Relaxed structures from a DFT study of a free-standing (001) film of 6 cation layers cut from polar orthorhombic (Pca21) Hf0.5Zr0.5O2; polar axis c, Hf and Zr in alternate planes, 1×2 cell, with 2 × (OH⁻ added on the positive face and H⁺ added on the negative face), doped with 1 La for Hf and 1 interstitial H per 53 Å² cell

They can include metastable forms, forms that only their symmetry keeps from distorting, and reference structures, such as a clean host or a free molecule. Many lattices were held, and may come from another functional. Learned potentials proposed many of the starting structures, and made any amorphous part.

A film (5 H, 11 Hf, 1 La, 50 O and 12 Zr atoms), relaxed in r2SCAN+rVV10:
79
Lattice="5.0381 0 0 -0.0032 10.4978 0 0 0 30.7" pbc="T T F"
H 1.487 1.905 7.023
O 2.11 1.268 7.403
H 3.441 4.81 7.409
O 2.674 4.199 7.456
O 4.675 6.009 8.078
O 0.599 8.633 8.171
O 0.278 3.223 8.315
O 4.373 0.604 8.687
Zr 3.53 2.46 8.696
Hf 1.177 4.929 8.77
Hf 1.163 10.454 8.806
Zr 4.044 7.727 8.873
O 2.35 6.509 9.741
O 2.753 9.205 9.766
O 2.167 1.324 10.016
O 2.674 3.886 10.002
O 0.377 4.654 10.682
O 4.672 7.231 10.687
O 0.433 9.841 10.736
O 4.497 2.108 10.829
Hf 3.692 0.251 11.135
Hf 3.612 5.386 11.221
Zr 1.485 8.08 11.152
Zr 1.289 2.796 11.304
O 2.327 6.619 12.4
O 2.802 9.254 12.375
O 2.3 1.34 12.495
O 2.718 4.024 12.509
O 4.66 0.642 13.108
O 4.65 5.889 13.095
O 0.49 8.499 13.121
O 0.428 3.287 13.215
Zr 3.698 2.424 13.733
Zr 3.757 7.709 13.698
Hf 1.368 10.312 13.704
Hf 1.347 5.088 13.769
O 2.758 9.131 14.944
O 2.312 1.223 15.01
O 2.751 3.875 15.023
O 2.342 6.49 14.96
O 4.656 1.952 15.622
O 0.409 4.601 15.636
O 4.663 7.195 15.61
O 0.386 9.826 15.581
Hf 3.704 0.181 16.241
Zr 1.377 8.051 16.203
Zr 1.357 2.789 16.266
Hf 3.693 5.409 16.252
O 2.344 6.628 17.484
O 2.741 9.272 17.474
O 2.323 1.377 17.557
O 2.758 4.014 17.556
O 4.671 0.672 18.104
O 0.389 3.298 18.133
O 4.701 5.94 18.112
O 0.422 8.563 18.116
Zr 3.736 7.71 18.7
Hf 1.384 5.06 18.767
Hf 1.344 10.353 18.757
Zr 3.708 2.445 18.857
O 2.742 9.12 19.936
O 2.337 6.538 20
O 2.278 1.16 20.104
O 2.792 3.936 20.146
O 0.396 4.634 20.52
O 4.61 1.84 20.659
O 0.348 9.768 20.692
O 4.688 7.221 20.763
Hf 3.59 0.053 21.242
Zr 3.771 5.466 21.201
Zr 1.524 8.08 21.25
La 1.255 2.812 21.672
O 2.586 9.241 22.477
O 2.234 6.398 22.552
O 4.322 4.268 22.848
O 3.041 1.332 22.872
H 2.474 6.685 23.438
H 2.69 0.671 23.485
H 3.876 4.09 23.677

A film (5 H, 11 Hf, 1 La, 50 O and 12 Zr atoms), relaxed in r2SCAN+rVV10:
79
Lattice="5.0381 0 0 -0.0032 10.4978 0 0 0 30.6" pbc="T T F"
H 1.494 1.905 6.984
O 2.114 1.269 7.37
O 2.675 4.201 7.424
H 3.443 4.812 7.377
O 4.678 6.01 8.048
O 0.596 8.639 8.131
O 0.28 3.225 8.285
O 4.376 0.608 8.664
Zr 3.531 2.464 8.665
Hf 1.18 4.93 8.74
Zr 4.047 7.729 8.841
Hf 1.166 10.455 8.774
O 2.352 6.511 9.713
O 2.754 9.207 9.731
O 2.17 1.327 9.982
O 2.678 3.888 9.972
O 0.381 4.655 10.651
O 4.677 7.232 10.654
O 0.437 9.841 10.702
O 4.501 2.111 10.805
Hf 3.696 0.253 11.1
Zr 1.49 8.081 11.123
Hf 3.619 5.388 11.191
Zr 1.294 2.798 11.275
O 2.81 9.255 12.342
O 2.335 6.62 12.377
O 2.306 1.34 12.458
O 2.726 4.027 12.48
O 4.666 0.643 13.082
O 4.661 5.889 13.061
O 0.494 8.501 13.08
O 0.441 3.288 13.192
Zr 3.704 2.427 13.699
Hf 1.36 5.093 13.743
Zr 3.77 7.708 13.668
Hf 1.375 10.31 13.67
O 2.354 6.49 14.948
O 2.765 9.124 14.91
O 2.321 1.224 14.963
O 2.767 3.881 14.998
O 4.66 1.954 15.596
O 0.418 4.601 15.599
O 4.687 7.194 15.566
O 0.403 9.82 15.554
Hf 3.707 0.164 16.194
Zr 1.359 2.797 16.22
Hf 3.72 5.426 16.23
Zr 1.399 8.044 16.194
O 2.743 9.272 17.438
O 2.326 1.376 17.485
O 2.783 4.03 17.537
O 2.384 6.629 17.494
O 4.666 0.674 18.05
O 0.43 3.296 18.117
O 4.758 5.93 18.077
O 0.417 8.561 18.091
Zr 3.712 2.466 18.741
Hf 1.342 10.34 18.673
Hf 1.435 5.091 18.787
Zr 3.764 7.66 18.762
O 2.736 9.171 19.898
O 2.256 1.198 20.006
O 2.771 3.792 20.142
O 2.306 6.556 20.061
O 0.462 4.529 20.515
O 4.668 1.832 20.558
O 4.692 7.269 20.681
O 0.321 9.815 20.661
Hf 3.544 0.077 21.189
Zr 1.241 2.749 21.175
Zr 1.461 8.129 21.211
La 3.852 5.414 21.679
O 2.616 9.349 22.442
O 2.724 1.723 22.523
O 1.62 6.607 22.734
O 0.162 3.391 22.881
H 4.499 2.767 23.12
H 2.35 1.377 23.34
H 1.729 6.979 23.616

A film (5 H, 11 Hf, 1 La, 50 O and 12 Zr atoms), relaxed in r2SCAN+rVV10:
79
Lattice="5.0381 0 0 -0.0032 10.4978 0 0 0 30.7" pbc="T T F"
H 1.485 1.919 6.977
O 2.107 1.282 7.361
O 2.668 4.215 7.416
H 3.435 4.825 7.37
O 4.67 6.023 8.039
O 0.589 8.651 8.119
O 0.272 3.238 8.272
O 4.368 0.62 8.653
Zr 3.524 2.476 8.655
Hf 1.172 4.942 8.73
Zr 4.04 7.742 8.831
Hf 1.159 10.467 8.763
O 2.344 6.523 9.703
O 2.746 9.218 9.721
O 2.161 1.338 9.972
O 2.669 3.899 9.962
O 0.372 4.665 10.641
O 4.669 7.243 10.645
O 0.428 9.851 10.691
O 4.492 2.122 10.794
Hf 3.688 0.263 11.09
Zr 1.482 8.093 11.113
Hf 3.609 5.399 11.18
Zr 1.286 2.807 11.265
O 2.8 9.266 12.332
O 2.297 1.35 12.448
O 2.325 6.63 12.366
O 2.717 4.037 12.47
O 4.657 0.653 13.07
O 4.65 5.898 13.051
O 0.484 8.511 13.072
O 0.432 3.297 13.181
Zr 3.695 2.437 13.688
Hf 1.349 5.102 13.732
Zr 3.76 7.717 13.658
Hf 1.365 10.319 13.66
O 2.342 6.499 14.938
O 2.754 9.134 14.9
O 2.311 1.233 14.951
O 2.756 3.89 14.988
O 0.392 9.831 15.548
O 4.65 1.961 15.584
O 0.404 4.61 15.588
O 4.673 7.203 15.556
Hf 3.694 0.174 16.185
Zr 1.348 2.806 16.207
Hf 3.705 5.435 16.221
Zr 1.386 8.05 16.184
O 2.729 9.28 17.427
O 2.315 1.386 17.471
O 2.767 4.039 17.531
O 2.366 6.637 17.485
O 4.649 0.687 18.05
O 0.414 3.3 18.097
O 4.739 5.94 18.064
O 0.4 8.569 18.083
Zr 3.7 2.479 18.735
Hf 1.328 10.348 18.658
Hf 1.409 5.095 18.781
Zr 3.746 7.667 18.753
O 2.719 9.18 19.886
O 2.241 1.211 19.983
O 2.734 3.805 20.131
O 2.282 6.56 20.053
O 0.402 4.517 20.486
O 4.634 1.862 20.586
O 0.306 9.831 20.647
O 4.67 7.274 20.677
Hf 3.524 0.09 21.176
Zr 1.241 2.754 21.164
Zr 1.442 8.143 21.195
La 3.821 5.425 21.674
O 2.608 9.35 22.433
O 2.62 1.654 22.51
O 1.648 6.671 22.744
O 0.397 3.615 22.904
H 2.295 1.235 23.312
H 1.805 7.107 23.588
H 0.274 3.131 23.723

A film (5 H, 11 Hf, 1 La, 50 O and 12 Zr atoms), relaxed in r2SCAN+rVV10:
79
Lattice="5.0381 0 0 -0.0032 10.4978 0 0 0 30.2" pbc="T T F"
H 1.556 1.933 7.013
O 2.181 1.293 7.387
H 3.516 4.837 7.422
O 2.749 4.226 7.464
O 4.741 6.029 8.089
O 0.669 8.643 8.13
O 0.349 3.248 8.305
O 4.447 0.617 8.653
Zr 3.604 2.475 8.688
Hf 1.247 4.949 8.771
Hf 1.237 10.462 8.776
Zr 4.129 7.753 8.881
O 2.419 6.523 9.766
O 2.817 9.212 9.755
O 2.233 1.328 9.999
O 2.741 3.899 10.01
O 0.441 4.67 10.679
O 4.744 7.233 10.698
O 0.486 9.819 10.682
O 4.568 2.118 10.786
Hf 3.767 0.258 11.109
Hf 3.681 5.397 11.23
Zr 1.553 8.091 11.157
Zr 1.356 2.807 11.292
O 2.392 6.63 12.438
O 2.867 9.264 12.375
O 2.382 1.346 12.479
O 2.793 4.043 12.53
O 4.764 0.647 13.016
O 4.718 5.914 13.128
O 0.539 8.512 13.108
O 0.491 3.34 13.156
Zr 3.781 2.405 13.694
Zr 3.818 7.73 13.709
Hf 1.46 10.326 13.711
Hf 1.404 5.102 13.764
O 2.829 9.059 14.946
O 2.358 1.32 15.025
O 2.358 6.472 15.045
O 2.823 3.902 15.094
O 4.86 1.95 15.359
O 0.574 9.758 15.503
O 0.399 4.583 15.629
O 4.649 7.17 15.752
Zr 1.382 2.813 16.176
Zr 1.423 8.06 16.196
Hf 3.7 5.384 16.314
La 3.861 0.189 16.515
O 2.248 6.587 17.65
O 2.582 9.11 17.673
O 4.868 2.738 17.78
O 2.427 3.992 17.812
O 2.038 1.328 17.952
O 4.679 5.825 18.143
O 0.212 8.841 18.105
H 0.462 2.226 18.323
Zr 3.721 7.664 18.691
Hf 1.34 5.357 19.14
Zr 3.325 2.564 19.198
Hf 1.365 10.203 19.155
O 4.617 0.769 19.434
O 2.871 9.035 20.08
O 2.784 6.508 20.184
O 4.867 3.644 20.274
O 2.341 3.999 20.401
O 2.332 1.235 20.638
O 0.286 6.409 20.727
O 0.484 9.29 20.936
Hf 3.918 10.473 21.398
Hf 3.894 5.05 21.541
Zr 1.872 7.891 21.541
Zr 1.108 2.851 21.833
O 4.909 1.393 22.379
O 2.931 9.198 22.59
O 0.331 4.435 22.727
O 2.538 6.211 22.736
O 2.909 3.392 22.759
H 1.849 5.618 23.102
H 3.55 2.81 23.187

A film (5 H, 11 Hf, 1 La, 50 O and 12 Zr atoms), relaxed in r2SCAN+rVV10:
79
Lattice="5.0381 0 0 -0.0032 10.4978 0 0 0 30.6" pbc="T T F"
H 1.586 2.029 6.976
O 2.2 1.399 7.382
O 2.755 4.341 7.431
H 3.522 4.952 7.383
O 4.759 6.155 8.052
O 0.661 8.792 8.129
O 0.36 3.365 8.308
O 4.45 0.751 8.71
Zr 3.605 2.61 8.683
Hf 1.261 5.077 8.745
Hf 1.247 0.098 8.79
Zr 4.127 7.87 8.854
O 2.433 6.654 9.719
O 2.826 9.345 9.739
O 2.237 1.478 9.99
O 2.757 4.038 9.982
O 0.463 4.805 10.655
O 4.76 7.376 10.667
O 0.52 9.978 10.724
O 4.562 2.262 10.829
Hf 3.774 0.388 11.097
Zr 1.574 8.215 11.149
Hf 3.701 5.53 11.203
Zr 1.356 2.954 11.281
O 2.431 6.756 12.377
O 2.891 9.394 12.352
O 2.366 1.48 12.451
O 2.805 4.169 12.493
O 4.73 0.773 13.076
O 4.754 6.025 13.084
O 0.587 8.643 13.134
O 0.501 3.433 13.196
Hf 1.449 10.471 13.647
Zr 3.76 2.559 13.67
Zr 3.842 7.82 13.707
Hf 1.459 5.235 13.775
O 2.352 6.735 14.93
O 2.862 9.326 14.931
O 2.38 1.342 14.979
O 2.816 3.862 15.014
O 4.711 2.071 15.583
O 0.692 4.762 15.632
O 4.747 7.414 15.588
O 0.479 10.044 15.572
Zr 1.421 8.248 16.095
Hf 3.748 0.309 16.192
Zr 1.333 2.915 16.228
La 3.779 5.399 16.529
O 2.292 1.498 17.518
O 2.803 9.468 17.524
O 2.263 6.995 17.68
O 0.055 3.568 17.939
O 0.296 8.81 18.003
H 1.393 6.807 18.133
O 4.689 0.895 18.176
O 2.487 4.044 18.202
O 4.98 6.274 18.639
Hf 1.38 10.446 18.618
Zr 3.609 2.477 18.901
Zr 3.779 7.947 18.943
Hf 1.009 4.761 19.47
O 2.161 8.989 20
O 2.329 1.067 20.12
O 2.538 6.266 20.226
O 4.661 3.483 20.41
O 4.569 8.584 20.786
O 2.106 3.688 21.012
O 0.174 5.861 21.301
O 4.802 0.803 21.416
Zr 1.358 7.544 21.373
Hf 3.153 10.174 21.433
Hf 3.615 4.837 21.805
Zr 0.755 2.391 21.932
O 2.184 8.871 22.619
O 2.244 1.12 22.86
O 2.496 6.175 22.913
O 4.601 3.545 22.992
H 1.938 0.555 23.581
H 2.772 6.76 23.624

A film (5 H, 11 Hf, 1 La, 50 O and 12 Zr atoms), relaxed in r2SCAN+rVV10:
79
Lattice="5.0381 0 0 -0.0032 10.4978 0 0 0 30.8" pbc="T T F"
H 1.462 1.952 6.982
O 2.087 1.313 7.356
O 2.657 4.24 7.409
H 3.424 4.85 7.368
O 4.65 6.058 8.06
O 0.581 8.67 8.108
O 0.254 3.269 8.262
O 4.352 0.639 8.621
Zr 3.511 2.495 8.649
Hf 1.162 4.971 8.721
Zr 4.033 7.78 8.849
Hf 1.142 10.49 8.753
O 2.329 6.551 9.702
O 2.724 9.241 9.741
O 2.143 1.357 9.971
O 2.655 3.924 9.956
O 0.362 4.693 10.628
O 4.646 7.269 10.674
O 0.389 9.851 10.657
O 4.476 2.138 10.775
Hf 3.668 0.284 11.09
Zr 1.452 8.121 11.125
Hf 3.601 5.41 11.17
Zr 1.265 2.841 11.266
O 2.326 6.648 12.348
O 2.773 9.286 12.364
O 2.276 1.364 12.452
O 2.728 4.062 12.464
O 4.676 0.65 13.011
O 0.407 3.361 13.136
O 4.665 5.947 13.102
O 0.473 8.554 13.107
Zr 3.687 2.442 13.646
Zr 3.714 7.729 13.594
Hf 1.347 10.36 13.713
Hf 1.387 5.126 13.765
O 2.292 6.671 14.934
O 2.37 1.215 14.976
O 2.752 3.742 14.98
O 2.9 9.19 14.994
O 4.771 1.891 15.412
O 0.649 4.709 15.601
O 4.711 7.375 15.652
O 0.478 9.877 15.654
H 4.21 8.151 15.948
Hf 3.746 0.302 16.231
Zr 1.274 2.833 16.246
Zr 1.557 8.119 16.29
La 3.708 5.244 16.562
O 2.313 1.446 17.505
O 2.834 9.373 17.534
O 4.823 3.332 17.625
O 2.338 6.849 17.802
O 0.375 8.74 18.058
O 4.637 0.81 18.209
O 2.315 3.984 18.166
O 4.826 6.208 18.532
Hf 1.361 10.474 18.618
Zr 3.789 7.925 18.938
Zr 3.685 2.563 19.028
Hf 1.357 5.334 19.345
O 2.326 9.157 20.038
O 2.148 1.203 20.106
O 4.974 3.925 20.143
O 2.753 6.58 20.351
O 2.44 3.921 20.826
O 4.599 1.454 20.928
O 4.783 8.985 20.864
O 0.372 6.247 21.197
Hf 3.297 10.446 21.35
Zr 1.504 7.905 21.502
Zr 0.976 2.681 21.596
Hf 3.887 5.092 21.679
O 2.307 1.415 22.72
O 2.371 9.237 22.673
O 4.921 3.81 22.796
O 2.725 6.356 22.89
H 2.083 0.966 23.541
H 2.843 6.569 23.818

A film (5 H, 11 Hf, 1 La, 50 O and 12 Zr atoms), relaxed in r2SCAN+rVV10:
79
Lattice="5.0381 0 0 -0.0032 10.4978 0 0 0 30.7" pbc="T T F"
H 1.577 2.028 7.024
O 2.19 1.398 7.43
H 3.512 4.948 7.428
O 2.745 4.337 7.477
O 4.752 6.151 8.099
O 0.651 8.791 8.17
O 0.35 3.361 8.356
Zr 3.596 2.606 8.729
Hf 1.237 0.094 8.838
O 4.441 0.75 8.759
Hf 1.252 5.073 8.793
Zr 4.12 7.867 8.9
O 2.425 6.65 9.762
O 2.818 9.341 9.789
O 2.23 1.474 10.039
O 2.75 4.033 10.027
O 0.456 4.798 10.703
O 4.754 7.369 10.711
O 0.509 9.973 10.767
O 4.552 2.255 10.892
Hf 3.764 0.38 11.148
Hf 3.692 5.526 11.246
Zr 1.566 8.212 11.198
Zr 1.349 2.948 11.329
O 2.426 6.75 12.419
O 2.887 9.388 12.406
O 2.354 1.469 12.503
O 2.797 4.163 12.536
O 4.724 0.761 13.136
O 4.747 6.017 13.127
O 0.582 8.639 13.165
O 0.496 3.426 13.25
Zr 3.754 2.55 13.708
Hf 1.443 10.456 13.709
Hf 1.45 5.232 13.818
Zr 3.845 7.818 13.754
O 2.382 1.334 15.032
O 2.81 3.853 15.049
O 2.361 6.725 14.961
O 2.865 9.309 14.996
O 4.706 2.076 15.633
O 4.774 7.402 15.621
O 0.483 10.035 15.63
O 0.701 4.768 15.693
Hf 3.758 0.306 16.234
Zr 1.447 8.213 16.181
Zr 1.33 2.911 16.266
La 3.751 5.413 16.543
O 2.283 1.525 17.584
O 2.784 9.512 17.59
O 2.341 7.018 17.697
O 0.094 3.583 18.015
O 0.264 8.825 18.066
O 4.685 0.911 18.212
H 0.911 6.743 18.248
O 2.541 4.062 18.276
O 0.061 6.331 18.639
Hf 1.36 10.468 18.676
Zr 3.677 7.979 18.933
Zr 3.627 2.477 18.957
Hf 1.075 4.724 19.537
O 2.148 9 20.048
O 2.349 1.063 20.179
O 2.569 6.271 20.263
O 4.706 3.462 20.47
O 4.558 8.577 20.855
O 2.152 3.675 21.057
O 0.198 5.843 21.301
Zr 1.345 7.555 21.404
O 4.821 0.801 21.48
Hf 3.176 10.155 21.487
Hf 3.649 4.835 21.856
Zr 0.783 2.377 21.991
O 2.169 8.866 22.661
O 2.271 1.111 22.923
O 2.509 6.163 22.949
O 4.641 3.554 23.047
H 1.959 0.543 23.638
H 2.759 6.74 23.676

A film (5 H, 11 Hf, 1 La, 50 O and 12 Zr atoms), relaxed in r2SCAN+rVV10:
79
Lattice="5.0381 0 0 -0.0032 10.4978 0 0 0 31" pbc="T T F"
H 2.5 4.075 7.005
O 2.136 1.497 7.848
H 1.423 2.176 7.819
O 2.799 4.297 7.892
H 4.215 5.323 7.901
O 4.906 5.969 8.183
O 1.239 8.733 8.358
O 0.354 3.256 8.671
O 4.38 0.427 8.778
La 3.941 8.117 8.912
Zr 3.679 2.37 9.133
Zr 1.256 10.495 9.189
Hf 1.291 4.96 9.277
O 2.369 6.496 10.196
O 2.774 3.874 10.394
O 2.31 1.319 10.485
O 2.716 9.285 10.458
O 4.757 7.146 10.968
O 0.314 9.758 11.006
O 4.677 1.955 11.077
O 0.401 4.578 11.085
Hf 3.679 5.479 11.619
Zr 1.414 8.067 11.599
Hf 3.691 0.207 11.686
Zr 1.375 2.788 11.722
O 2.77 4.042 12.938
O 2.352 6.633 12.855
O 2.338 1.373 12.984
O 2.765 9.274 12.957
O 4.715 0.679 13.543
O 4.702 5.937 13.498
O 0.436 8.552 13.55
O 0.443 3.3 13.606
Zr 3.734 2.457 14.208
Hf 1.375 5.095 14.182
Zr 3.733 7.719 14.165
Hf 1.38 10.317 14.218
O 2.344 6.483 15.431
O 2.353 1.218 15.484
O 2.775 3.883 15.505
O 2.752 9.121 15.484
O 4.699 1.923 16.05
O 0.404 4.598 16.032
O 4.68 7.194 16.038
O 0.386 9.833 16.096
Zr 1.369 2.786 16.7
Hf 3.72 5.429 16.705
Zr 1.364 8.044 16.706
Hf 3.697 0.197 16.754
O 2.343 1.414 18.018
O 2.363 6.647 17.971
O 2.737 9.287 18.004
O 2.789 4.059 18.128
O 0.38 3.283 18.441
O 4.755 6.012 18.484
O 4.66 0.749 18.644
O 0.38 8.585 18.613
Hf 1.332 5.062 19.219
Zr 3.715 7.689 19.223
Hf 1.334 10.375 19.22
Zr 3.742 2.531 19.391
O 2.26 1.171 20.517
O 2.306 6.48 20.503
O 2.661 9.101 20.465
O 4.956 4.302 20.554
O 2.444 3.899 20.871
O 0.197 9.69 21.221
O 4.586 1.812 21.276
O 4.716 7.017 21.258
Hf 3.429 0.071 21.759
Hf 3.733 5.35 21.79
Zr 1.454 8.064 21.765
Zr 0.923 3.007 21.988
O 2.281 6.357 23.041
O 2.5 9.286 22.99
O 2.266 1.665 23.06
O 4.838 4.227 23.079
H 2.14 1.377 23.969
H 2.338 6.451 23.995

A film (5 H, 11 Hf, 1 La, 50 O and 12 Zr atoms), relaxed in r2SCAN+rVV10:
79
Lattice="5.0381 0 0 -0.0032 10.4978 0 0 0 30.9" pbc="T T F"
H 1.359 8.899 6.994
H 1.516 2.155 7.5
O 2.169 1.462 7.711
O 2.832 4.263 7.847
H 3.609 4.862 7.776
O 1.514 8.837 7.943
O 4.958 6.08 8.246
O 4.424 0.451 8.591
O 0.386 3.205 8.587
La 3.953 7.984 8.92
Zr 3.666 2.437 8.991
Zr 1.243 0.103 9.112
Hf 1.264 4.95 9.103
O 2.331 6.494 10.135
O 2.59 9.273 10.303
O 2.312 1.318 10.358
O 2.769 3.835 10.364
O 0.209 9.641 10.759
O 4.702 1.874 10.934
O 0.384 4.567 10.99
O 4.683 7.145 11.036
Hf 3.653 5.418 11.545
Zr 1.397 8.018 11.544
Hf 3.667 0.171 11.55
Zr 1.35 2.796 11.616
O 2.317 6.582 12.793
O 2.746 9.237 12.832
O 2.322 1.334 12.859
O 2.753 4.001 12.88
O 4.706 0.633 13.397
O 0.42 3.263 13.505
O 4.67 5.88 13.461
O 0.423 8.53 13.461
Zr 3.714 2.411 14.102
Hf 1.356 5.054 14.113
Zr 3.722 7.671 14.068
Hf 1.368 10.292 14.116
O 2.349 1.179 15.378
O 2.766 3.837 15.425
O 2.33 6.449 15.352
O 2.744 9.086 15.375
O 4.699 1.873 15.933
O 0.398 4.555 15.961
O 4.668 7.16 15.951
O 0.381 9.798 15.996
Zr 1.357 2.741 16.611
Hf 3.708 5.39 16.617
Zr 1.356 8.008 16.608
Hf 3.69 0.155 16.655
O 2.339 1.37 17.918
O 2.352 6.606 17.883
O 2.73 9.245 17.903
O 2.784 4.017 18.044
O 0.375 3.235 18.355
O 4.745 5.968 18.396
O 4.654 0.708 18.543
O 0.372 8.544 18.517
Hf 1.324 5.019 19.129
Zr 3.708 7.644 19.13
Hf 1.326 10.331 19.121
Zr 3.733 2.488 19.301
O 2.257 1.128 20.416
O 2.299 6.437 20.413
O 2.655 9.058 20.368
O 4.948 4.26 20.464
O 2.437 3.856 20.785
O 0.191 9.649 21.122
O 4.581 1.77 21.183
O 4.71 6.976 21.166
Hf 3.423 0.029 21.662
Hf 3.726 5.309 21.7
Zr 1.448 8.024 21.67
Zr 0.915 2.966 21.899
O 2.492 9.247 22.894
O 2.26 1.62 22.965
O 4.831 4.186 22.99
O 2.276 6.32 22.952
H 2.126 1.317 23.867
H 2.336 6.416 23.906

A film (5 H, 11 Hf, 1 La, 50 O and 12 Zr atoms), relaxed in r2SCAN+rVV10:
79
Lattice="5.0381 0 0 -0.0032 10.4978 0 0 0 30.5" pbc="T T F"
H 3.554 4.625 7.018
H 1.474 2.108 7.083
O 2.112 1.412 7.323
O 2.794 4.155 7.379
H 0.869 7.064 7.387
O 0.321 6.247 7.542
O 1.318 8.688 7.779
O 0.29 3.262 8.106
O 4.349 0.359 8.244
La 3.84 8.084 8.45
Zr 3.641 2.331 8.585
Hf 1.322 4.874 8.694
Zr 1.221 10.449 8.657
O 2.376 6.438 9.679
O 2.74 3.803 9.905
O 2.272 1.267 9.953
O 2.651 9.246 9.965
O 4.656 1.902 10.526
O 0.371 4.542 10.526
O 4.722 7.105 10.463
O 0.25 9.685 10.454
Hf 3.659 5.42 11.104
Zr 1.365 8.016 11.107
Hf 3.659 0.176 11.162
Zr 1.336 2.754 11.194
O 2.324 6.59 12.347
O 2.74 4.004 12.433
O 2.736 9.241 12.449
O 2.312 1.34 12.462
O 4.696 0.647 13.008
O 4.68 5.903 12.982
O 0.404 8.519 13.032
O 0.405 3.271 13.074
Zr 3.701 7.68 13.649
Zr 3.704 2.42 13.688
Hf 1.348 5.057 13.668
Hf 1.354 10.285 13.702
O 2.319 6.445 14.919
O 2.33 1.178 14.967
O 2.749 3.842 14.993
O 2.725 9.082 14.972
O 4.678 1.88 15.525
O 0.377 4.555 15.516
O 4.656 7.154 15.521
O 0.359 9.793 15.577
Hf 3.672 0.157 16.238
Zr 1.342 2.745 16.186
Hf 3.696 5.389 16.19
Zr 1.339 8.005 16.192
O 2.321 1.374 17.502
O 2.34 6.607 17.458
O 2.714 9.247 17.49
O 2.766 4.018 17.615
O 0.356 3.242 17.926
O 4.733 5.971 17.969
O 4.638 0.709 18.126
O 0.357 8.544 18.098
Hf 1.311 5.021 18.706
Zr 3.693 7.645 18.709
Hf 1.311 10.333 18.705
Zr 3.717 2.488 18.876
O 2.24 1.129 20.001
O 4.936 4.26 20.04
O 2.286 6.438 19.99
O 2.641 9.059 19.951
O 2.425 3.856 20.358
O 4.697 6.976 20.744
O 0.177 9.649 20.706
O 4.566 1.77 20.759
Hf 3.409 0.03 21.244
Hf 3.715 5.307 21.277
Zr 1.435 8.024 21.251
Zr 0.904 2.963 21.473
O 2.248 1.622 22.545
O 2.263 6.317 22.528
O 2.479 9.247 22.476
O 4.819 4.184 22.564
H 2.119 1.328 23.452
H 2.323 6.412 23.482
